Relaxed point defects in Zn3WN4 (Pmn21)

Each is one defect in a periodic cell, named by the atoms that it adds and removes. Nearby atoms may have rearranged, and its site needn't be the most stable one. Unless it was free, the lattice is the bulk crystal's, which may come from another functional.

One interstitial H atom (HN32W8Zn24, atomic moments summing to 0.9 μB), loosely relaxed in r2SCAN+rVV10:
65
Lattice="6.495 5.617 -5.2935 6.495 -5.617 -5.2935 -6.495 5.617 -5.2935" pbc="T T T"
N 6.467 4.65 -14.015
Zn 4.844 3.731 -13.246
Zn 8.097 3.746 -13.23
N 3.262 0.931 -11.361
N 9.731 0.944 -11.365
N 3.22 6.592 -11.371
N 6.515 0.871 -11.213
N 4.958 3.763 -11.227
N 8.033 3.781 -11.209
N 1.511 9.389 -11.203
N 1.533 3.768 -11.14
Zn 1.596 1.781 -10.668
Zn 3.297 4.709 -10.682
Zn 4.882 1.86 -10.582
Zn 8.111 1.871 -10.577
W 6.49 4.648 -10.587
Zn 1.589 7.48 -10.584
N -0.078 4.693 -8.761
N 6.458 -0.963 -8.677
Zn 1.657 3.729 -8.674
N 6.48 4.642 -8.72
N 3.212 -0.817 -8.561
N -1.726 1.836 -8.563
N 1.654 1.788 -8.599
N 4.746 1.84 -8.563
N 3.268 4.809 -8.609
N -1.729 7.444 -8.575
N 1.686 7.449 -8.562
N 9.717 -0.821 -8.527
N 8.183 1.842 -8.55
Zn 4.839 -1.869 -7.962
Zn 6.466 0.931 -7.978
Zn 8.074 -1.871 -7.945
Zn -0.04 0.929 -7.929
W 3.217 0.944 -7.949
W 9.72 0.957 -7.941
Zn -1.65 3.738 -7.906
Zn 4.85 3.743 -7.93
Zn 8.114 3.75 -7.928
W -3.255 6.553 -7.933
Zn -0.021 6.571 -7.923
W 3.22 6.563 -7.938
H 1.676 3.549 -6.78
N 3.216 0.945 -6.085
N 6.45 -4.818 -5.925
N 4.916 -1.845 -5.931
N -0.016 0.8 -5.907
N 6.461 0.828 -5.939
N -1.597 3.726 -5.899
N 4.93 3.772 -5.917
N 1.581 3.727 -5.772
Zn 4.854 -3.752 -5.289
Zn 3.227 -0.947 -5.294
W 6.441 -0.937 -5.343
Zn -1.631 1.854 -5.275
Zn 4.839 1.865 -5.3
Zn -3.273 4.645 -5.293
W -0.085 4.705 -5.315
Zn 3.254 4.686 -5.255
W 6.466 4.653 -5.292
Zn 1.604 1.799 -5.214
N 3.234 -0.822 -3.272
N -1.739 1.824 -3.252
N 1.679 1.812 -3.211
Zn -0.042 0.919 -2.651

One interstitial H atom (HN80W20Zn60, charge +1), loosely relaxed in r2SCAN+rVV10:
161
Lattice="-12.9901 0 0 -6.495 -5.617 10.587 -6.495 11.234 5.2935" pbc="T T T"
N -12.99 -0.956 1.861
N -6.492 -0.958 1.862
Zn -11.3 3.74 1.885
N -9.735 -0.816 2.035
N -3.245 -0.81 2.031
N -11.302 1.807 1.999
N -8.2 1.829 2.031
N -4.789 1.838 2.031
N -14.695 1.85 2.026
Zn -13.006 0.941 2.649
W -9.741 0.952 2.643
W -3.244 0.958 2.647
Zn -6.486 0.938 2.651
Zn -8.108 3.742 2.656
Zn -4.86 3.75 2.651
Zn -14.63 3.751 2.656
H -11.318 3.543 3.829
N -9.74 0.949 4.504
N -16.236 0.959 4.51
N -16.236 6.574 4.51
N -9.747 6.565 4.507
N -14.536 -1.84 4.68
N -11.45 -1.839 4.676
N -8.034 -1.839 4.683
N -4.954 -1.835 4.681
N -12.995 0.817 4.672
N -6.495 0.811 4.678
N -14.526 3.792 4.686
N -8.029 3.772 4.671
N -4.948 3.779 4.674
N -12.991 6.411 4.687
N -6.497 6.431 4.677
N -17.941 9.398 4.682
N -14.528 9.388 4.675
N -11.445 9.385 4.678
N -8.042 9.387 4.682
N -11.38 3.717 4.836
W -12.992 -0.955 5.291
Zn -9.742 -0.954 5.296
W -6.493 -0.953 5.303
Zn -16.24 -0.944 5.298
Zn -14.609 1.86 5.301
Zn -8.112 1.863 5.3
Zn -4.88 1.867 5.291
Zn -16.256 4.683 5.3
W -13.009 4.665 5.324
Zn -9.676 4.703 5.336
W -6.491 4.662 5.292
Zn -17.87 7.484 5.301
Zn -14.618 7.488 5.306
Zn -11.368 7.484 5.31
Zn -8.115 7.48 5.304
Zn -16.228 10.277 5.3
W -12.986 10.273 5.294
Zn -9.744 10.289 5.297
W -6.5 10.273 5.294
Zn -11.365 1.757 5.376
N -12.983 -0.957 7.151
N -6.487 -0.958 7.17
N -13.014 4.677 7.161
N -6.496 4.66 7.153
N -14.69 -3.791 7.317
N -11.285 -3.778 7.322
N -8.203 -3.783 7.321
N -4.79 -3.776 7.34
N -16.232 -0.812 7.332
N -9.747 -0.808 7.321
N -17.776 1.845 7.315
N -14.693 1.845 7.319
N -8.212 1.845 7.323
N -16.237 4.803 7.321
N -9.749 4.804 7.346
N -17.779 7.455 7.325
N -14.691 7.456 7.327
N -11.29 7.457 7.331
N -8.204 7.455 7.329
N -11.301 1.832 7.37
Zn -14.609 -1.879 7.923
Zn -11.354 -1.869 7.946
Zn -8.135 -1.871 7.917
W -16.238 0.961 7.932
Zn -6.498 0.959 7.912
Zn -17.857 3.756 7.949
Zn -19.486 6.562 7.939
W -16.238 6.572 7.942
Zn -17.855 9.366 7.945
Zn -11.356 9.373 7.949
Zn -8.124 9.369 7.948
Zn -17.845 -1.867 7.953
Zn -13.007 0.931 7.96
W -9.742 0.952 7.955
Zn -14.643 3.747 7.964
Zn -11.353 3.747 7.963
Zn -8.122 3.751 7.954
Zn -12.989 6.588 7.965
W -9.746 6.578 7.952
Zn -14.611 9.367 7.952
N -16.21 -4.678 9.799
N -9.745 -4.663 9.802
N -16.239 0.993 9.795
N -9.739 0.955 9.816
N -16.237 6.574 9.8
N -9.746 6.583 9.812
N -8.055 -1.835 9.945
N -19.5 0.835 9.941
N -12.982 -4.812 9.967
N -6.52 -4.812 9.955
N -14.508 -1.858 9.95
N -17.933 -1.839 10.021
N -11.439 -1.839 9.972
N -12.997 0.812 9.981
N -21.031 3.786 9.973
N -17.944 3.782 9.969
N -14.535 3.783 9.978
N -11.452 3.779 9.974
N -19.484 6.431 9.965
N -12.988 6.434 9.981
Zn -17.869 -3.836 10.511
W -19.521 -0.929 10.538
Zn -16.158 -0.894 10.491
Zn -14.59 -3.761 10.591
Zn -11.372 -3.753 10.591
Zn -8.123 -3.749 10.587
W -12.981 -0.959 10.588
Zn -9.749 -0.942 10.595
Zn -21.112 1.884 10.599
Zn -17.879 1.877 10.589
Zn -14.6 1.878 10.605
Zn -11.379 1.867 10.596
W -19.486 4.666 10.587
Zn -16.241 4.675 10.592
W -12.992 4.665 10.594
Zn -9.746 4.675 10.588
Zn -21.094 7.479 10.589
Zn -17.87 7.48 10.591
Zn -14.607 7.48 10.594
Zn -11.376 7.489 10.605
N -12.984 -0.961 12.449
N -19.533 -0.923 12.413
N -19.485 4.658 12.449
N -12.991 4.654 12.454
N -16.187 -0.805 12.567
N -9.739 -0.812 12.617
N -21.187 1.839 12.621
N -17.784 1.831 12.618
N -14.702 1.842 12.63
N -11.287 1.837 12.622
N -22.736 4.8 12.612
N -16.242 4.8 12.617
Zn -12.99 0.941 13.239
W -22.732 0.956 13.235
Zn -19.489 0.953 13.247
W -16.243 0.952 13.23
Zn -11.361 3.75 13.245
Zn -21.117 3.755 13.237
Zn -17.858 3.753 13.241
Zn -14.625 3.758 13.245
W -22.727 6.566 13.229
Zn -19.478 6.556 13.234
W -16.24 6.569 13.234
Zn -12.995 6.555 13.221

One interstitial H atom (HN80W20Zn60, charge -1), loosely relaxed in r2SCAN+rVV10:
161
Lattice="-12.9901 0 0 -6.495 -5.617 10.587 -6.495 11.234 5.2935" pbc="T T T"
N -12.988 -0.967 1.871
N -6.492 -0.958 1.858
N -9.75 -0.824 2.034
N -3.235 -0.824 2.032
N -14.686 1.829 2.036
N -11.29 1.83 2.036
N -8.203 1.827 2.028
N -4.783 1.828 2.026
W -9.747 0.946 2.648
Zn -6.492 0.94 2.637
W -3.24 0.945 2.645
Zn -8.134 3.741 2.647
Zn -4.862 3.741 2.642
Zn -14.613 3.753 2.642
Zn -11.374 3.752 2.644
Zn -12.986 0.932 2.66
N -16.229 0.947 4.506
N -9.746 0.948 4.509
N -16.255 6.568 4.53
N -9.726 6.568 4.531
N -14.53 -1.855 4.694
N -11.451 -1.858 4.695
N -8.042 -1.838 4.672
N -4.948 -1.838 4.669
N -12.989 0.804 4.686
N -6.494 0.815 4.664
N -14.533 3.769 4.673
N -11.453 3.767 4.674
N -8.048 3.771 4.668
N -4.948 3.769 4.665
N -12.991 6.426 4.681
N -6.496 6.427 4.669
N -17.942 9.387 4.685
N -14.534 9.395 4.686
N -11.446 9.396 4.685
N -8.036 9.386 4.682
Zn -16.234 -0.952 5.301
W -12.99 -0.966 5.306
Zn -9.749 -0.952 5.303
W -6.494 -0.957 5.278
Zn -14.605 1.86 5.308
Zn -11.372 1.859 5.311
Zn -8.112 1.862 5.29
Zn -4.873 1.86 5.285
Zn -16.238 4.668 5.287
W -12.992 4.657 5.291
Zn -9.752 4.668 5.288
W -6.497 4.655 5.273
Zn -17.879 7.474 5.317
Zn -14.614 7.479 5.293
Zn -11.369 7.479 5.295
Zn -8.103 7.474 5.317
Zn -16.237 10.283 5.299
W -12.99 10.285 5.289
Zn -9.74 10.282 5.297
W -6.495 10.27 5.301
N -6.491 -0.972 7.135
N -6.494 4.655 7.125
N -12.989 -0.959 7.169
N -12.99 4.657 7.153
N -14.709 -3.764 7.332
N -11.271 -3.767 7.333
N -8.193 -3.783 7.324
N -4.796 -3.781 7.32
N -16.244 -0.81 7.327
N -9.733 -0.812 7.329
N -17.779 1.837 7.302
N -14.696 1.838 7.334
N -11.285 1.837 7.337
N -8.199 1.834 7.305
N -16.218 4.812 7.305
N -9.762 4.81 7.307
N -17.795 7.441 7.337
N -8.184 7.44 7.337
N -14.693 7.462 7.318
N -11.289 7.46 7.32
Zn -17.85 -1.871 7.946
Zn -8.122 -1.871 7.943
Zn -6.491 0.938 7.907
W -16.246 0.958 7.948
W -9.734 0.957 7.95
Zn -17.841 3.759 7.912
Zn -8.137 3.759 7.912
W -16.234 6.575 7.936
Zn -12.993 6.561 7.935
W -9.746 6.574 7.936
Zn -14.616 9.368 7.941
Zn -11.357 9.367 7.939
Zn -14.63 -1.858 7.952
Zn -11.348 -1.861 7.952
Zn -12.992 0.945 7.952
Zn -14.621 3.752 7.951
Zn -11.36 3.751 7.953
Zn -19.483 6.521 8.014
Zn -8.118 9.349 7.961
Zn -17.857 9.35 7.961
N -16.24 -4.67 9.805
N -9.742 -4.67 9.805
N -16.277 0.972 9.809
N -9.704 0.973 9.811
N -16.224 6.588 9.794
N -9.752 6.587 9.794
N -19.486 0.72 9.895
N -21.098 3.835 9.887
N -17.871 3.834 9.887
N -12.992 -4.793 9.976
N -6.496 -4.817 9.974
N -17.927 -1.871 9.965
N -8.051 -1.873 9.963
N -14.539 -1.832 9.976
N -11.443 -1.831 9.977
N -12.993 0.819 9.98
N -14.523 3.778 9.973
N -11.456 3.777 9.975
N -19.485 6.349 10.023
N -12.99 6.433 9.964
Zn -17.869 -3.766 10.597
Zn -8.115 -3.767 10.597
Zn -14.615 -3.749 10.588
Zn -11.37 -3.749 10.586
W -19.485 -0.999 10.571
W -12.992 -0.953 10.589
Zn -16.252 -0.932 10.59
Zn -9.726 -0.932 10.587
Zn -21.021 1.925 10.62
Zn -17.946 1.923 10.621
Zn -14.631 1.866 10.592
Zn -11.355 1.864 10.593
W -19.485 4.509 10.622
Zn -16.228 4.686 10.583
W -12.99 4.666 10.592
Zn -9.75 4.684 10.585
Zn -21.067 7.435 10.592
Zn -17.901 7.431 10.593
Zn -14.602 7.484 10.594
Zn -11.376 7.484 10.588
H -19.483 2.752 11.289
N -12.994 -0.966 12.45
N -19.487 -0.939 12.444
N -19.486 4.723 12.505
N -12.99 4.658 12.456
N -16.241 -0.831 12.617
N -9.743 -0.83 12.614
N -14.683 1.84 12.617
N -11.302 1.841 12.618
N -22.736 4.804 12.616
N -16.237 4.804 12.614
N -21.233 1.823 12.675
N -17.741 1.821 12.676
Zn -12.992 0.939 13.233
Zn -19.487 0.953 13.229
Zn -14.625 3.748 13.239
Zn -11.358 3.748 13.244
Zn -21.096 3.758 13.234
Zn -17.877 3.756 13.232
W -22.738 6.571 13.235
Zn -19.487 6.584 13.231
W -16.233 6.569 13.236
Zn -12.987 6.556 13.238
W -22.765 0.937 13.253
W -16.209 0.936 13.255

One interstitial H atom (HN32W8Zn24, charge +1), loosely relaxed in HSE06:
65
Lattice="6.495 5.617 -5.2935 6.495 -5.617 -5.2935 -6.495 5.617 -5.2935" pbc="T T T"
N 6.473 4.653 -14.03
Zn 4.852 3.736 -13.249
Zn 8.098 3.746 -13.236
N 3.26 0.928 -11.372
N 9.717 0.94 -11.385
N 3.224 6.618 -11.384
N 6.48 0.773 -11.195
N 4.963 3.76 -11.221
N 8.007 3.772 -11.209
N 1.51 9.399 -11.206
N 1.516 3.782 -11.146
Zn 1.589 1.78 -10.669
Zn 3.302 4.728 -10.691
Zn 4.862 1.863 -10.58
Zn 8.099 1.862 -10.589
W 6.481 4.649 -10.592
Zn 1.581 7.487 -10.582
N -0.065 4.684 -8.768
N 6.453 -0.951 -8.714
Zn 1.672 3.737 -8.713
N 6.476 4.642 -8.741
N 3.221 -0.806 -8.56
N -1.737 1.837 -8.562
N 1.676 1.803 -8.585
N 4.744 1.825 -8.557
N 8.19 1.831 -8.564
N 3.272 4.822 -8.608
N -1.74 7.438 -8.559
N 1.689 7.436 -8.552
N 9.717 -0.801 -8.525
Zn 6.473 0.972 -7.955
Zn 4.812 -1.878 -7.941
Zn 8.119 -1.876 -7.919
Zn -0.034 0.932 -7.94
W 3.22 0.944 -7.944
W 9.722 0.967 -7.942
Zn -1.654 3.746 -7.935
Zn 4.852 3.741 -7.934
Zn 8.107 3.748 -7.941
W -3.258 6.552 -7.929
Zn -0.026 6.557 -7.935
W 3.221 6.564 -7.946
H 1.642 3.528 -6.751
N 3.216 0.947 -6.091
N 6.447 -4.831 -5.921
N 4.922 -1.837 -5.926
N -0.026 0.793 -5.91
N 6.459 0.817 -5.936
N -1.534 3.791 -5.899
N 4.944 3.771 -5.912
N 1.573 3.717 -5.747
Zn 4.851 -3.755 -5.295
Zn 3.214 -0.95 -5.297
W 6.431 -0.929 -5.336
Zn -1.63 1.862 -5.281
Zn 4.839 1.862 -5.293
Zn -3.28 4.659 -5.292
W -0.042 4.668 -5.252
Zn 3.286 4.699 -5.256
W 6.472 4.653 -5.294
Zn 1.6 1.755 -5.204
N 3.23 -0.81 -3.267
N -1.748 1.833 -3.26
N 1.685 1.818 -3.2
Zn -0.047 0.914 -2.653

One interstitial H atom (HN32W8Zn24, atomic moments summing to 0.9 μB), loosely relaxed in HSE06:
65
Lattice="6.495 5.617 -5.2935 6.495 -5.617 -5.2935 -6.495 5.617 -5.2935" pbc="T T T"
N 6.478 4.649 -14.022
Zn 4.858 3.727 -13.237
Zn 8.107 3.742 -13.228
N 3.254 0.93 -11.372
N 9.726 0.943 -11.379
N 3.219 6.6 -11.376
N 6.495 0.863 -11.223
N 4.963 3.77 -11.212
N 8.015 3.784 -11.203
N 1.5 9.396 -11.205
N 1.523 3.773 -11.137
Zn 1.592 1.788 -10.664
Zn 3.291 4.716 -10.678
Zn 4.867 1.863 -10.58
Zn 8.1 1.863 -10.584
W 6.485 4.654 -10.584
Zn 1.579 7.481 -10.591
N -0.083 4.693 -8.78
N 6.502 -0.99 -8.71
Zn 1.644 3.737 -8.665
N 6.473 4.641 -8.729
N 3.217 -0.804 -8.554
N -1.732 1.832 -8.563
N 1.671 1.797 -8.584
N 4.74 1.829 -8.554
N 8.193 1.827 -8.554
N 3.259 4.814 -8.594
N -1.745 7.441 -8.574
N 1.696 7.44 -8.561
N 9.742 -0.805 -8.501
Zn 4.865 -1.854 -7.979
Zn 8.098 -1.875 -7.956
Zn 6.468 0.893 -7.998
Zn -0.034 0.93 -7.931
W 3.219 0.945 -7.945
W 9.726 0.963 -7.936
Zn -1.659 3.739 -7.927
Zn 4.847 3.737 -7.929
Zn 8.106 3.74 -7.938
Zn -0.027 6.567 -7.939
W 3.223 6.563 -7.942
H 1.699 3.585 -6.711
N 3.211 0.95 -6.093
N 6.45 -4.831 -5.914
N 4.923 -1.839 -5.934
N -0.02 0.794 -5.9
N 6.458 0.816 -5.942
N -1.604 3.738 -5.915
N 4.94 3.78 -5.907
N 1.581 3.731 -5.705
W 6.44 -0.938 -5.352
Zn 4.851 -3.749 -5.295
Zn 3.224 -0.943 -5.301
Zn -1.633 1.858 -5.277
Zn 4.839 1.864 -5.305
Zn -3.281 4.653 -5.289
W -0.111 4.709 -5.343
W 6.469 4.65 -5.289
Zn 1.598 1.799 -5.202
Zn 3.262 4.694 -5.232
N 3.225 -0.816 -3.272
N -1.748 1.824 -3.251
N 1.686 1.794 -3.194
Zn -0.047 0.916 -2.646
W 3.238 0.93 -2.641
